Relaxed structures from a DFT study of the aqueous cleavage of the Si-Si bond of SiH2(SiH3)-SiH3 (a cluster model of silicon) by HF2⁻ with NH4⁺; 3 further explicit waters, its parts already together

They can include metastable forms and fragments. Learned potentials proposed many of the starting structures.

The reactants' complex (2 F, 19 H, 1 N, 3 O and 3 Si atoms, singlet), relaxed in B3LYP-D4 in a continuum of water:
28
pbc="F F F"
Si -1.132 1.66 -0.935
Si -0.062 0.685 -2.783
Si -0.266 -1.653 -2.842
F 0.098 0.166 3.283
F -2.141 -0.02 2.758
N 0.851 -1.42 1.159
O -1.946 -1.703 0.591
O 1.675 2.035 2.201
O 2.633 0.529 0.104
H -0.539 1.184 0.335
H -1.001 3.141 -0.993
H -2.579 1.316 -0.947
H -0.649 1.251 -4.03
H 1.384 1.047 -2.761
H -1.692 -2.051 -2.702
H 0.509 -2.274 -1.737
H 0.247 -2.186 -4.132
H -1.116 0.086 3.015
H -0.075 -1.565 0.71
H 1.464 -0.807 0.581
H -2.488 -1.418 -0.16
H 1.307 -2.324 1.314
H 0.681 -0.937 2.066
H -2.155 -1.074 1.316
H 1.128 2.785 1.924
H 1.045 1.4 2.621
H 2.316 1.167 0.791
H 2.503 0.978 -0.745

The products' complex (2 F, 19 H, 1 N, 3 O and 3 Si atoms, singlet), relaxed in B3LYP-D4 in a continuum of water:
28
pbc="F F F"
Si -0.069 -1.138 -2.51
Si 1.112 -1.309 -0.48
Si -0.065 -1.562 3.586
F -0.384 -2.032 0.251
F 2.611 -0.602 -1.189
N -1.05 1.84 0.873
O -0.134 2.668 -1.634
O -2.55 -0.528 0.639
O 2.474 1.943 -2.007
H -0.499 -2.487 -2.982
H -1.317 -0.341 -2.335
H 0.696 -0.512 -3.625
H 1.86 -2.546 -0.14
H 1.062 -0.208 0.514
H 0.064 -1.498 5.065
H -0.227 -0.187 3.06
H 1.158 -2.18 3.023
H -1.254 -2.379 3.244
H -1.655 0.986 0.801
H -0.707 2.128 -0.078
H -0.247 1.624 1.474
H -1.584 2.608 1.294
H 0.8 2.388 -1.813
H -0.657 2.288 -2.356
H -1.792 -1.149 0.522
H -2.955 -0.782 1.482
H 2.736 1.969 -2.94
H 2.573 0.999 -1.74

An intermediate (2 F, 19 H, 1 N, 3 O and 3 Si atoms, singlet), relaxed in B3LYP-D4 in a continuum of water:
28
pbc="F F F"
Si 2.727 1.503 0.17
Si 0.452 1.592 1.078
Si 0.901 -0.104 2.634
F -1.389 1.671 1.699
F -3.242 0.258 -1.496
N -0.853 0.152 -2.784
O -1.137 -2.334 0.467
O -2.77 -0.259 0.746
O 0.866 -1.569 -1.282
H 3.007 0.215 -0.563
H 3.035 2.554 -0.859
H 3.87 1.598 1.139
H 0.555 3.011 1.516
H -0.132 1.287 -0.257
H 1.646 -1.225 1.992
H -0.271 -0.701 3.333
H 1.804 0.444 3.689
H -3.023 0.016 -0.397
H -0.439 1.091 -2.807
H -1.787 0.195 -2.308
H -0.968 -0.183 -3.747
H -0.214 -0.488 -2.263
H -0.364 -2.087 -0.094
H -0.763 -2.734 1.267
H -2.142 -1.039 0.712
H -2.251 0.506 1.146
H 1.251 -2.308 -1.779
H 1.629 -1.062 -0.951
